Relaxed crystal structures

Hf16C5N3 (R-3m), relaxed in r2SCAN:
{"group": "R-3m", "cell": {"a": 6.48, "c": 31.74}, "sites": [["Hf", "6c", 0, 0, 0.1269], ["Hf", "6c", 0, 0, 0.3722], ["Hf", "18h", 0.5057, 0.4943, 0.1255], ["Hf", "18h", 0.4955, 0.5045, 0.3739], ["C", "6c", 0, 0, 0.2511], ["C", "9d", 0.5, 0, 0.5], ["N", "9e", 0.5, 0, 0]]}
